Relaxed surfaces of WB3 (R-3m)

Miller indices refer to the conventional cell with roughly a = 5.2 Å, c = 9.4 Å. A slab's termination, or an adsorbate's site, needn't be the most stable one. Unless it was free, the lattice is the bulk crystal's, which may come from another functional.

A (01-12) slab (48 B and 16 W atoms), relaxed in r2SCAN:
64
Lattice="4.3328 0 0 0 10.3934 0 0 0 27.7275" pbc="T T F"
B 0.806 7.011 7.438
B 0.806 8.579 7.438
B 1.972 6.039 8.286
B 1.972 9.551 8.286
B 1.953 0.802 8.58
B 1.953 4.395 8.58
W 4.181 5.237 8.589
W 4.181 10.353 8.589
B 3.05 1.741 9.432
B 3.05 3.456 9.432
B 2.993 6.925 9.474
B 2.993 8.665 9.474
W 0.889 2.598 9.571
W 0.838 7.795 9.593
B 4.079 0.854 10.614
B 4.079 4.343 10.614
B 4.057 6.058 10.61
B 4.057 9.532 10.61
B 0.787 1.73 11.694
W 2.957 2.598 11.683
B 0.787 3.467 11.694
B 0.769 6.925 11.716
W 2.941 7.795 11.707
B 0.769 8.665 11.716
W 3.97 0.005 12.793
B 1.805 0.873 12.774
B 1.805 4.324 12.774
W 3.97 5.191 12.793
B 1.802 6.064 12.778
B 1.802 9.526 12.778
B 2.851 1.746 13.864
B 2.851 3.45 13.864
B 2.849 6.943 13.863
B 2.849 8.647 13.863
B 3.898 0.867 14.95
B 3.898 4.33 14.95
W 1.73 5.202 14.934
W 1.73 10.388 14.934
B 3.896 6.069 14.953
B 3.896 9.521 14.953
B 0.599 1.729 16.011
W 2.759 2.598 16.02
B 0.599 3.468 16.011
B 0.58 6.927 16.034
W 2.743 7.795 16.045
B 0.58 8.663 16.034
B 1.644 0.862 17.118
B 1.644 4.335 17.118
B 1.621 6.051 17.113
B 1.621 9.539 17.113
W 0.53 2.598 18.135
W 0.478 7.795 18.156
B 2.707 1.728 18.254
B 2.707 3.469 18.254
B 2.65 6.938 18.295
B 2.65 8.652 18.295
W 1.519 0.041 19.138
W 1.519 5.156 19.138
B 3.747 5.999 19.147
B 3.747 9.592 19.147
B 3.728 0.842 19.441
B 3.728 4.354 19.441
B 0.561 1.814 20.29
B 0.561 3.382 20.29

A (11-23) slab (36 B and 12 W atoms), relaxed in r2SCAN:
48
Lattice="4.3328 0 0 -1.2164 8.4443 0 0 0 25.4107" pbc="T T F"
B -0.097 1.657 7.442
B 0.878 4.458 7.462
B 1.97 7.255 7.517
B 4.282 0.03 7.754
W 2.085 0.785 7.838
B 2.033 5.626 7.816
B 0.94 2.868 7.933
W -0.143 6.483 7.852
B 2.005 2.502 9.311
B 3.024 5.251 9.294
B -0.223 8.073 9.377
W -0.153 1.698 9.724
W 0.841 4.462 9.735
B 2.014 0.894 10.041
B 3.002 3.675 10.041
B -0.275 6.493 10.034
B 3.026 0.494 11.368
B -0.274 3.29 11.398
B 0.781 6.112 11.375
W 2.952 5.319 11.684
W -0.355 8.134 11.703
B 4.065 1.708 12.049
B 0.778 4.516 12.047
B 1.809 7.323 12.029
B 0.774 1.318 13.381
B 1.805 4.125 13.364
B 2.851 6.933 13.362
W 2.939 0.507 13.707
W -0.368 3.322 13.726
B 1.803 2.528 14.036
B 2.858 5.351 14.012
B -0.443 8.147 14.043
B 2.859 2.148 15.377
B -0.418 4.966 15.369
B 0.569 7.747 15.37
W 1.743 4.179 15.676
W 2.736 6.943 15.686
B 2.807 0.568 16.034
B -0.44 3.39 16.117
B 0.578 6.138 16.1
B 1.644 5.773 17.478
W 2.727 2.158 17.559
B 0.55 3.015 17.595
W 0.498 7.856 17.573
B 3.851 0.167 17.656
B 0.614 1.386 17.894
B 1.705 4.183 17.949
B 2.681 6.984 17.968

A (10-14) slab (60 B and 20 W atoms), relaxed in r2SCAN:
80
Lattice="5.1967 0 0 0 13.5321 0 0 0 25.1362" pbc="T T F"
B 1.771 2.166 7.577
B 3.426 2.166 7.577
B 0.878 0.825 7.995
B 4.318 0.825 7.995
W 2.598 4.087 8.2
B 0.977 7.791 8.184
B 4.22 7.791 8.184
W 2.598 10.787 8.31
B 1.714 6.331 8.582
B 3.483 6.331 8.582
B 1.735 12.968 8.578
B 3.462 12.968 8.578
W 0 2.848 8.751
W 0 9.556 8.852
B 0.855 4.987 9.335
B 4.341 4.987 9.335
B 0.857 11.687 9.358
B 4.339 11.687 9.358
W 0 0.206 10.106
B 1.712 3.635 10.131
B 3.484 3.635 10.131
W 0 6.97 10.212
B 1.712 10.364 10.21
B 3.485 10.364 10.21
B 0.874 2.285 10.791
B 4.323 2.285 10.791
W 2.598 5.687 10.785
W 2.598 12.414 10.814
B 0.864 9.048 10.883
B 4.333 9.048 10.883
B 1.74 0.936 11.48
B 3.457 0.936 11.48
B 1.741 7.714 11.56
B 3.456 7.714 11.56
W 2.598 3.018 12.208
B 0.865 6.368 12.237
B 4.332 6.368 12.237
B 0.867 13.131 12.201
B 4.33 13.131 12.201
W 2.598 9.783 12.292
W 0 1.657 12.844
B 1.733 5.072 12.9
B 3.464 5.072 12.9
W 0 8.422 12.928
B 1.732 11.841 12.935
B 3.465 11.841 12.935
B 0.857 3.726 13.576
B 4.339 3.726 13.576
B 0.858 10.503 13.656
B 4.338 10.503 13.656
B 1.734 2.391 14.253
B 3.462 2.391 14.253
B 1.724 9.155 14.345
B 3.472 9.155 14.345
W 0 12.558 14.322
W 0 5.752 14.352
B 0.886 1.076 14.926
B 4.31 1.076 14.926
W 2.598 4.47 14.924
B 0.886 7.805 15.005
B 4.311 7.805 15.005
W 2.598 11.234 15.03
B 1.743 6.452 15.801
B 3.454 6.452 15.801
B 1.741 13.285 15.778
B 3.456 13.285 15.778
W 2.598 1.884 16.285
W 2.598 8.592 16.386
B 0.884 5.109 16.555
B 4.312 5.109 16.555
B 0.863 12.004 16.558
B 4.333 12.004 16.558
W 0 0.653 16.826
W 0 7.352 16.936
B 1.621 3.649 16.952
B 3.575 3.649 16.952
B 1.72 10.614 17.141
B 3.477 10.614 17.141
B 0.828 9.274 17.559
B 4.369 9.274 17.559
